Relaxed structures from a DFT study of the N vacancy at the threading mixed (a+c) dislocation in GaN (P63mc)

They can include metastable forms and reference structures, such as a clean host or a free molecule. Learned potentials proposed many of the starting structures, and made any amorphous part.

The defect in the dipole's cell (Ga336N335, charge -1), relaxed in r2SCAN:
671
Lattice="19.2073 -19.3712 2.4399 18.9034 19.3712 -3.2153 0 0 10.3674" pbc="T T T"
N 21.709 9.216 -1.765
N 16.957 12.022 -1.85
N 23.345 11.989 -1.775
N 20.177 11.989 -1.734
N 15.604 14.87 -1.688
Ga 13.661 10.21 -1.603
N 18.795 14.774 -1.602
N 21.958 14.759 -1.604
Ga 28.042 7.434 -1.494
Ga 26.451 10.152 -1.359
N 20.672 17.54 -1.382
Ga 16.883 10.145 -1.28
Ga 15.336 12.975 -1.313
N 17.511 17.593 -1.347
Ga 24.916 7.412 -1.192
Ga 23.301 10.152 -1.166
Ga 24.945 12.909 -1.168
Ga 26.631 4.693 -1.118
Ga 18.541 7.367 -1.144
Ga 21.756 7.388 -1.081
Ga 20.112 10.138 -1.136
Ga 18.58 12.904 -1.094
Ga 21.783 12.904 -1.065
Ga 20.333 4.62 -0.917
Ga 23.515 4.64 -0.938
Ga 17.267 15.714 -0.896
Ga 20.409 15.675 -0.889
Ga 28.627 2.037 -0.786
Ga 25.47 1.895 -0.702
Ga 32.241 1.19 -0.55
Ga 19.139 1.831 -0.633
Ga 22.302 1.864 -0.642
Ga 19.135 18.465 -0.647
Ga 30.368 -0.607 -0.462
Ga 35.384 1.005 -0.55
Ga 27.365 -0.839 -0.368
Ga 24.213 -0.897 -0.348
N 7.084 4.635 -0.285
N 32.571 4.776 -0.342
Ga 12.855 0.544 -0.13
Ga 34.169 3.776 -0.072
N 10.358 4.577 -0.126
N 8.853 7.382 -0.093
Ga 9.894 0.843 0.033
N 10.505 10.181 0.025
Ga 29.453 -3.605 0.065
Ga 3.593 0.922 0.079
Ga 6.751 0.913 0.051
N 12.117 7.329 0.188
Ga 16.781 -3.798 0.313
Ga 5.453 3.695 0.271
Ga 8.663 3.667 0.327
N 29.559 4.783 0.286
N 13.721 4.419 0.392
Ga 7.207 6.465 0.438
N 27.981 7.458 0.446
N 13.714 10.201 0.374
Ga 31.237 -6.233 0.518
Ga 11.933 3.585 0.548
Ga 10.429 6.421 0.615
N 15.326 7.304 0.575
N 26.407 10.175 0.586
N 12.201 -4.78 0.731
Ga 31.194 4.066 0.745
N 16.914 10.147 0.69
N 15.377 13.002 0.669
Ga 15.39 -6.59 0.836
N 26.603 4.674 0.824
N 18.562 7.346 0.821
N 24.895 7.409 0.754
Ga 12.076 9.222 0.815
N 20.115 10.141 0.822
N 23.281 10.163 0.785
N 24.9 12.942 0.781
N 10.641 -7.447 0.895
N 17.125 4.518 0.919
Ga 29.605 6.589 0.901
N 21.76 7.376 0.874
N 18.576 12.927 0.867
N 21.757 12.929 0.889
N 20.361 4.588 1.044
N 23.527 4.618 1.014
Ga 13.672 6.307 0.997
Ga 13.674 12.094 1.002
Ga 13.838 -9.277 1.084
Ga 28.017 9.262 1.074
N 17.158 15.737 1.056
N 20.35 15.71 1.065
N 7.554 -7.397 1.25
Ga 13.841 -4.065 1.189
N 33.591 -1.559 1.157
N 28.666 1.983 1.166
Ga 15.263 9.204 1.168
Ga 12.272 -6.591 1.343
N 9.234 -4.674 1.278
N 16.009 1.646 1.345
N 19.165 1.787 1.327
N 22.331 1.834 1.316
N 25.502 1.862 1.257
Ga 26.503 6.516 1.324
N 19.072 18.502 1.304
N 35.398 1.065 1.411
N 32.256 1.316 1.387
Ga 28.202 3.81 1.417
Ga 16.944 6.418 1.395
Ga 18.497 9.217 1.408
Ga 24.878 9.24 1.353
Ga 16.916 12.005 1.371
Ga 10.689 -9.25 1.512
N 6.178 -4.615 1.514
N 30.341 -0.576 1.466
Ga 20.183 6.459 1.548
Ga 23.369 6.475 1.524
Ga 21.712 9.226 1.465
Ga 20.156 11.982 1.492
Ga 23.343 11.988 1.459
Ga 15.456 14.804 1.541
Ga 33.512 -3.387 1.551
N 11.21 -1.99 1.567
N 21.07 -0.963 1.646
N 24.233 -0.929 1.606
N 27.381 -0.874 1.582
Ga 15.602 3.522 1.576
Ga 18.728 14.75 1.626
Ga 21.922 14.745 1.627
N 8.075 -1.855 1.695
N 14.763 -1.362 1.701
N 17.896 -1.052 1.715
Ga 18.806 3.661 1.737
Ga 25.14 3.72 1.682
Ga 9.166 -6.512 1.792
N 4.923 -1.835 1.785
N 12.836 0.57 1.8
Ga 21.995 3.698 1.764
Ga 20.629 17.516 1.846
Ga 10.836 -3.826 1.857
N 23.002 -3.713 1.913
N 26.2 -3.681 1.923
Ga 35.231 -0.795 1.882
N 34.145 3.865 1.862
Ga 17.462 17.542 1.88
N 19.854 -3.748 2.005
N 29.49 -3.606 2.045
Ga 32.147 -0.593 1.999
N 3.615 0.944 2.034
N 6.773 0.937 2.005
N 9.908 0.88 1.984
Ga 23.97 0.944 2.03
Ga 27.164 1.007 1.977
Ga 30.367 1.426 2.048
N 23.078 -14.726 2.134
N 24.789 -6.468 2.124
Ga 7.78 -3.713 2.148
Ga 17.668 0.837 2.095
Ga 20.803 0.913 2.066
N 19.911 -14.715 2.218
N 24.821 -11.978 2.237
N 23.253 -9.232 2.239
N 21.602 -6.49 2.168
N 28.024 -6.424 2.229
N 16.759 -3.881 2.249
Ga 14.657 0.583 2.244
Ga 33.859 2.014 2.193
N 5.473 3.715 2.228
N 21.626 -11.982 2.273
N 26.467 -9.215 2.273
Ga 4.656 -3.694 2.28
Ga 25.874 -1.804 2.337
Ga 29.057 -1.717 2.308
N 8.692 3.697 2.289
N 16.784 -14.661 2.423
N 18.469 -11.972 2.448
N 20.08 -9.25 2.356
N 18.459 -6.539 2.367
Ga 19.547 -1.881 2.426
Ga 22.706 -1.842 2.358
Ga 12.883 -1.396 2.405
Ga 9.718 -1.003 2.391
N 7.221 6.474 2.397
N 31.319 -6.315 2.509
Ga 16.389 -2.033 2.528
Ga 3.38 -0.921 2.523
Ga 6.542 -0.931 2.468
N 11.966 3.6 2.505
Ga 19.644 -18.434 2.577
N 16.927 -9.259 2.627
Ga 24.638 -4.593 2.62
N 31.073 3.754 2.558
N 10.463 6.43 2.582
Ga 21.488 -15.678 2.749
Ga 21.471 -4.625 2.667
Ga 27.884 -4.525 2.695
Ga 11.571 1.706 2.71
Ga 5.229 1.85 2.728
Ga 8.398 1.819 2.728
N 15.331 -11.94 2.774
Ga 23.219 -7.377 2.815
Ga 26.421 -7.34 2.84
N 15.33 -6.562 2.775
Ga 18.376 -4.684 2.849
Ga 2.069 1.852 2.769
N 29.543 6.526 2.84
N 12.113 9.201 2.788
Ga 18.351 -15.662 2.879
Ga 23.221 -12.909 2.853
Ga 21.687 -10.155 2.931
Ga 24.862 -10.132 2.885
Ga 20.075 -7.413 2.941
Ga 7.102 4.608 2.938
Ga 32.673 4.68 2.908
Ga 20.062 -12.915 2.957
Ga 28.073 -10.12 2.988
N 13.78 -9.245 3.024
Ga 29.667 -7.283 3.021
N 13.722 -3.781 3.006
N 13.737 6.309 2.976
N 27.967 9.232 3.015
N 13.707 12.101 2.978
Ga 18.543 -10.165 3.125
Ga 10.365 4.538 3.088
Ga 8.839 7.367 3.124
N 15.3 9.197 3.141
Ga 16.935 -12.889 3.203
N 12.201 -11.904 3.22
Ga 16.959 -7.443 3.237
Ga 31.189 -4.459 3.162
Ga 10.457 10.169 3.239
N 12.21 -6.532 3.282
Ga 15.312 -4.723 3.329
N 26.447 6.473 3.269
N 24.85 9.224 3.3
N 16.939 12.032 3.344
N 33.122 -3.536 3.371
N 28.103 3.719 3.357
N 16.973 6.395 3.362
Ga 12.079 7.315 3.398
N 18.513 9.216 3.372
N 21.707 9.218 3.419
N 23.341 11.991 3.409
Ga 15.407 -10.148 3.462
N 10.633 -9.215 3.453
N 15.54 3.529 3.515
Ga 29.699 4.727 3.531
N 20.172 6.436 3.506
N 23.335 6.445 3.475
N 20.17 11.994 3.451
N 15.505 14.911 3.504
Ga 13.828 -12.81 3.621
N 25.07 3.67 3.629
Ga 13.762 4.436 3.63
Ga 13.661 10.212 3.586
N 18.761 14.783 3.582
N 21.945 14.762 3.58
Ga 13.834 -7.451 3.678
N 9.105 -6.469 3.735
N 18.763 3.63 3.696
N 21.942 3.657 3.718
Ga 28.041 7.435 3.689
N 10.738 -3.741 3.792
N 35.122 -0.82 3.827
Ga 15.289 7.321 3.785
Ga 26.45 10.153 3.825
N 20.663 17.541 3.8
N 17.5 17.592 3.829
Ga 12.261 -10.117 3.885
N 32.118 -0.614 3.933
N 27.087 0.959 3.937
Ga 16.877 10.153 3.912
Ga 15.319 13.01 3.909
Ga 12.35 -4.733 3.977
N 17.617 0.795 4.045
N 20.745 0.864 4.02
N 23.9 0.894 3.986
N 30.304 1.309 3.989
Ga 18.539 7.37 4.041
Ga 24.914 7.414 3.992
Ga 20.109 10.141 4.047
Ga 23.299 10.154 4.018
Ga 24.943 12.909 4.016
Ga 10.707 -7.425 4.139
N 7.71 -3.662 4.094
N 33.844 2.079 4.14
Ga 17.08 4.572 4.132
Ga 26.626 4.697 4.066
Ga 21.754 7.39 4.103
Ga 18.572 12.913 4.091
Ga 21.779 12.907 4.12
N 4.597 -3.653 4.231
N 14.619 0.554 4.177
Ga 23.512 4.641 4.245
N 22.642 -1.892 4.312
N 25.803 -1.854 4.291
N 28.956 -1.783 4.264
N 12.828 -1.323 4.34
Ga 20.331 4.621 4.267
Ga 17.194 15.716 4.272
Ga 20.389 15.677 4.293
N 19.489 -1.936 4.381
Ga 33.478 -1.791 4.413
N 9.657 -0.951 4.35
N 6.481 -0.884 4.423
Ga 28.605 2.053 4.399
N 19.659 -18.409 4.534
Ga 7.578 -7.395 4.49
Ga 9.261 -4.697 4.522
N 16.383 -2.113 4.479
N 3.321 -0.88 4.476
Ga 22.298 1.865 4.541
Ga 25.462 1.897 4.482
Ga 19.123 18.462 4.534
N 21.402 -4.67 4.617
N 24.566 -4.635 4.575
Ga 35.352 0.975 4.634
Ga 32.214 1.223 4.643
Ga 15.985 1.724 4.566
Ga 19.137 1.831 4.551
N 21.501 -15.658 4.702
N 27.763 -4.58 4.65
Ga 30.322 -0.578 4.724
N 11.507 1.788 4.668
N 2.015 1.89 4.722
N 5.183 1.888 4.681
N 8.356 1.865 4.684
N 18.354 -15.629 4.828
N 23.223 -12.898 4.807
N 24.854 -10.139 4.841
N 23.183 -7.4 4.768
N 26.395 -7.371 4.8
N 18.291 -4.744 4.794
Ga 6.165 -4.628 4.75
Ga 11.157 -2.073 4.801
Ga 24.203 -0.895 4.835
Ga 27.346 -0.837 4.811
N 32.571 4.775 4.844
N 20.05 -12.901 4.906
N 21.664 -10.158 4.881
N 20.021 -7.436 4.888
Ga 8.041 -1.886 4.922
Ga 14.734 -1.279 4.939
Ga 17.875 -0.99 4.936
Ga 21.045 -0.924 4.873
N 7.081 4.631 4.899
N 28.076 -10.145 4.951
N 29.642 -7.365 4.987
N 30.923 -4.562 4.989
Ga 4.888 -1.855 5.013
N 16.904 -12.864 5.145
N 18.504 -10.167 5.07
Ga 22.967 -3.682 5.141
Ga 26.134 -3.652 5.143
Ga 12.854 0.544 5.054
Ga 34.17 3.773 5.113
N 10.358 4.576 5.058
N 8.848 7.373 5.09
N 16.886 -7.475 5.179
Ga 19.837 -3.71 5.239
Ga 9.893 0.843 5.217
Ga 6.747 0.912 5.235
N 10.486 10.159 5.211
Ga 18.128 -17.485 5.305
N 15.19 -4.816 5.267
Ga 29.339 -3.605 5.285
Ga 3.586 0.92 5.264
Ga 23.112 -14.753 5.364
N 15.349 -10.165 5.403
Ga 21.601 -6.466 5.4
Ga 24.769 -6.443 5.35
Ga 27.984 -6.403 5.439
N 12.118 7.33 5.372
Ga 19.963 -14.75 5.455
Ga 21.656 -11.993 5.506
Ga 24.831 -11.986 5.464
Ga 23.259 -9.223 5.469
Ga 26.453 -9.208 5.495
Ga 16.779 -3.798 5.497
Ga 5.45 3.693 5.455
Ga 8.662 3.666 5.51
N 29.555 4.783 5.469
N 13.761 -12.849 5.561
Ga 20.107 -9.242 5.593
N 13.758 -7.486 5.619
Ga 18.48 -6.512 5.607
N 13.723 4.42 5.577
Ga 7.203 6.46 5.623
N 27.98 7.458 5.63
N 13.715 10.215 5.561
Ga 16.86 -14.708 5.664
Ga 18.521 -11.989 5.687
Ga 31.184 -6.313 5.745
Ga 11.933 3.586 5.732
N 12.198 -10.146 5.824
Ga 10.429 6.42 5.798
N 15.326 7.311 5.759
N 26.407 10.175 5.77
Ga 16.976 -9.27 5.868
N 12.2 -4.779 5.915
Ga 31.19 4.068 5.928
N 24.895 7.408 5.938
N 16.902 10.179 5.878
N 15.342 13.113 5.879
Ga 15.396 -11.976 6.016
Ga 15.389 -6.59 6.02
N 26.603 4.672 6.009
N 18.558 7.356 6.005
Ga 12.075 9.227 5.996
N 20.114 10.144 6.005
N 23.28 10.162 5.968
N 24.901 12.941 5.965
N 10.64 -7.446 6.079
N 17.125 4.521 6.103
Ga 29.604 6.589 6.085
N 21.759 7.377 6.058
N 18.578 12.938 6.051
N 21.758 12.928 6.074
N 20.359 4.592 6.228
N 23.525 4.618 6.198
Ga 13.673 6.311 6.181
Ga 13.658 12.13 6.181
N 20.376 15.715 6.248
N 17.249 15.785 6.229
Ga 13.837 -9.276 6.267
Ga 28.016 9.261 6.257
N 7.552 -7.396 6.433
Ga 13.84 -4.065 6.373
N 33.546 -1.714 6.384
N 25.498 1.863 6.441
N 28.663 1.979 6.353
Ga 15.26 9.217 6.351
Ga 12.268 -11.943 6.463
Ga 12.272 -6.59 6.526
N 9.232 -4.673 6.462
N 16.009 1.647 6.528
N 19.164 1.789 6.511
N 22.329 1.835 6.499
Ga 26.503 6.516 6.508
Ga 24.878 9.24 6.536
Ga 16.889 12.065 6.549
N 19.112 18.521 6.487
N 35.379 1.043 6.584
N 32.256 1.29 6.58
Ga 28.203 3.807 6.606
Ga 16.943 6.423 6.578
Ga 18.489 9.233 6.589
Ga 21.71 9.228 6.648
Ga 23.343 11.986 6.642
Ga 10.688 -9.25 6.696
N 6.174 -4.613 6.698
N 30.322 -0.581 6.65
Ga 20.18 6.464 6.731
Ga 23.368 6.475 6.708
Ga 20.153 11.984 6.675
Ga 15.445 15.115 6.715
N 11.209 -1.989 6.75
N 21.067 -0.962 6.83
N 24.225 -0.928 6.79
N 27.363 -0.87 6.762
Ga 15.601 3.524 6.759
Ga 21.936 14.744 6.809
Ga 18.754 14.758 6.801
Ga 33.155 -3.572 6.897
N 8.073 -1.854 6.879
N 14.762 -1.362 6.885
N 17.894 -1.052 6.898
Ga 18.805 3.663 6.921
Ga 21.994 3.7 6.947
Ga 25.139 3.721 6.866
Ga 9.165 -6.511 6.975
Ga 10.834 -3.826 7.04
N 4.919 -1.834 6.968
Ga 35.192 -0.837 7.036
N 12.835 0.571 6.983
N 34.144 3.854 7.047
Ga 20.651 17.518 7.028
N 22.99 -3.713 7.096
N 26.168 -3.683 7.105
Ga 17.512 17.572 7.051
N 19.848 -3.748 7.189
N 29.369 -3.594 7.234
Ga 32.136 -0.644 7.166
N 3.612 0.944 7.218
N 6.771 0.938 7.189
N 9.907 0.881 7.168
Ga 20.801 0.914 7.25
Ga 23.967 0.944 7.215
Ga 27.159 1.009 7.162
Ga 30.37 1.406 7.233
N 18.062 -17.454 7.255
N 23.073 -14.73 7.318
N 24.779 -6.471 7.308
Ga 7.777 -3.712 7.332
Ga 17.667 0.838 7.279
N 19.905 -14.722 7.403
N 24.817 -11.982 7.421
N 23.249 -9.235 7.423
N 21.597 -6.491 7.352
N 28.003 -6.432 7.408
N 16.757 -3.881 7.433
Ga 14.657 0.584 7.427
Ga 33.856 2 7.376
N 5.473 3.716 7.412
N 21.623 -11.986 7.457
N 20.078 -9.252 7.54
N 26.46 -9.222 7.457
Ga 4.649 -3.693 7.463
Ga 22.701 -1.842 7.543
Ga 25.864 -1.805 7.521
Ga 29.03 -1.708 7.501
N 8.691 3.698 7.473
N 16.783 -14.662 7.607
N 18.468 -11.973 7.632
N 18.457 -6.54 7.551
Ga 19.544 -1.881 7.61
Ga 12.882 -1.395 7.588
Ga 9.717 -1.003 7.575
N 7.223 6.478 7.582
N 31.247 -6.395 7.708
Ga 16.387 -2.033 7.712
Ga 3.375 -0.921 7.706
Ga 6.54 -0.931 7.651
N 11.965 3.601 7.689
N 31.074 3.751 7.741
Ga 19.627 -18.446 7.762
N 16.927 -9.26 7.81
Ga 24.62 -4.596 7.807
N 10.464 6.432 7.765
Ga 21.483 -15.683 7.933
Ga 21.464 -4.626 7.852
Ga 27.833 -4.537 7.891
Ga 11.57 1.707 7.894
Ga 8.397 1.82 7.912
Ga 5.228 1.85 7.911
Ga 23.218 -12.912 8.037
N 15.331 -11.941 7.958
Ga 23.213 -7.38 7.999
Ga 26.408 -7.348 8.02
N 15.33 -6.563 7.959
Ga 18.373 -4.685 8.034
Ga 2.065 1.851 7.952
N 29.544 6.525 8.023
N 12.115 9.205 7.97
Ga 18.343 -15.674 8.063
Ga 20.059 -12.92 8.141
Ga 21.684 -10.158 8.115
Ga 24.857 -10.137 8.069
Ga 20.072 -7.414 8.125
Ga 31.139 -4.436 8.082
Ga 7.103 4.611 8.122
Ga 32.675 4.676 8.089
Ga 28.063 -10.134 8.174
N 13.78 -9.246 8.207
Ga 29.632 -7.314 8.222
N 13.722 -3.781 8.19
N 13.737 6.31 8.159
N 27.968 9.231 8.199
N 13.721 12.099 8.161
Ga 18.542 -10.167 8.309
Ga 10.365 4.54 8.271
Ga 8.843 7.374 8.309
N 15.301 9.196 8.325
Ga 16.935 -12.891 8.387
N 12.2 -11.905 8.404
Ga 16.958 -7.444 8.42
Ga 10.47 10.189 8.425
N 12.21 -6.533 8.466
Ga 15.311 -4.724 8.513
N 28.111 3.711 8.545
N 16.974 6.395 8.546
N 26.45 6.47 8.453
N 24.852 9.222 8.484
Ga 15.407 -10.149 8.645
N 10.633 -9.216 8.637
Ga 12.079 7.318 8.58
N 18.518 9.212 8.552
N 15.54 3.53 8.698
Ga 29.703 4.726 8.715
N 20.174 6.435 8.689
N 23.337 6.443 8.659
Ga 13.828 -12.811 8.805
N 25.074 3.668 8.813
Ga 13.761 4.437 8.813
Ga 13.834 -7.451 8.862
N 9.106 -6.469 8.919
N 18.764 3.629 8.88
N 21.945 3.657 8.902
N 10.739 -3.741 8.976
N 35.213 -0.744 8.98
Ga 15.29 7.32 8.967
Ga 12.261 -10.118 9.068
N 32.168 -0.683 9.098
N 27.099 0.956 9.123
Ga 12.35 -4.733 9.161
N 17.619 0.795 9.229
N 20.748 0.864 9.204
N 23.906 0.893 9.171
N 30.333 1.279 9.174
Ga 10.707 -7.426 9.323
N 7.714 -3.662 9.277
N 33.855 2.077 9.325
Ga 17.08 4.572 9.315
N 4.607 -3.652 9.413
N 14.62 0.554 9.361
N 22.65 -1.892 9.497
N 25.819 -1.854 9.478
N 28.978 -1.779 9.456
N 12.829 -1.323 9.524
N 9.66 -0.951 9.534
N 19.493 -1.936 9.565
Ga 33.644 -1.771 9.56
N 6.487 -0.883 9.606
N 19.652 -18.411 9.715
Ga 7.579 -7.396 9.674
Ga 9.263 -4.697 9.706
N 16.385 -2.113 9.662
N 3.337 -0.876 9.659
Ga 15.986 1.724 9.75
N 21.411 -4.668 9.803
N 24.589 -4.63 9.764
N 21.499 -15.659 9.885
Ga 6.171 -4.629 9.933
N 27.823 -4.572 9.856
N 11.508 1.788 9.852
N 2.027 1.897 9.905
N 5.188 1.891 9.865
N 8.359 1.866 9.868
N 18.349 -15.637 10.01
N 23.223 -12.897 9.99
N 24.857 -10.136 10.026
N 23.187 -7.398 9.953
N 26.404 -7.365 9.984
N 18.294 -4.743 9.978
N 31.118 -4.46 10.038
Ga 11.159 -2.074 9.984
N 20.049 -12.903 10.09
N 21.665 -10.158 10.065
N 28.084 -10.133 10.139
N 20.023 -7.436 10.072
Ga 8.045 -1.886 10.106
Ga 14.735 -1.279 10.123
Ga 17.877 -0.99 10.12
Ga 21.049 -0.925 10.057
N 29.665 -7.327 10.192
Ga 4.897 -1.855 10.197
N 16.904 -12.868 10.329
N 18.504 -10.168 10.254
Ga 22.98 -3.682 10.325
Ga 26.168 -3.65 10.332
N 16.887 -7.476 10.363
Ga 19.842 -3.71 10.423
Ga 18.114 -17.498 10.483
Ga 23.111 -14.753 10.547
Ga 24.775 -6.442 10.535
N 15.192 -4.815 10.45
Ga 19.959 -14.754 10.637
Ga 24.832 -11.984 10.648
N 15.35 -10.167 10.586
Ga 21.604 -6.465 10.584
Ga 27.992 -6.397 10.631
N 13.762 -12.851 10.745
Ga 21.656 -11.993 10.69
Ga 23.261 -9.221 10.653
Ga 26.457 -9.203 10.68
Ga 16.858 -14.713 10.847
Ga 20.108 -9.242 10.776
N 13.759 -7.487 10.802
Ga 18.482 -6.512 10.791
Ga 18.521 -11.991 10.871
N 12.199 -10.147 11.008
Ga 16.976 -9.27 11.052
Ga 15.397 -11.978 11.199
Ga 12.27 -11.945 11.646
N 18.085 -17.433 12.436
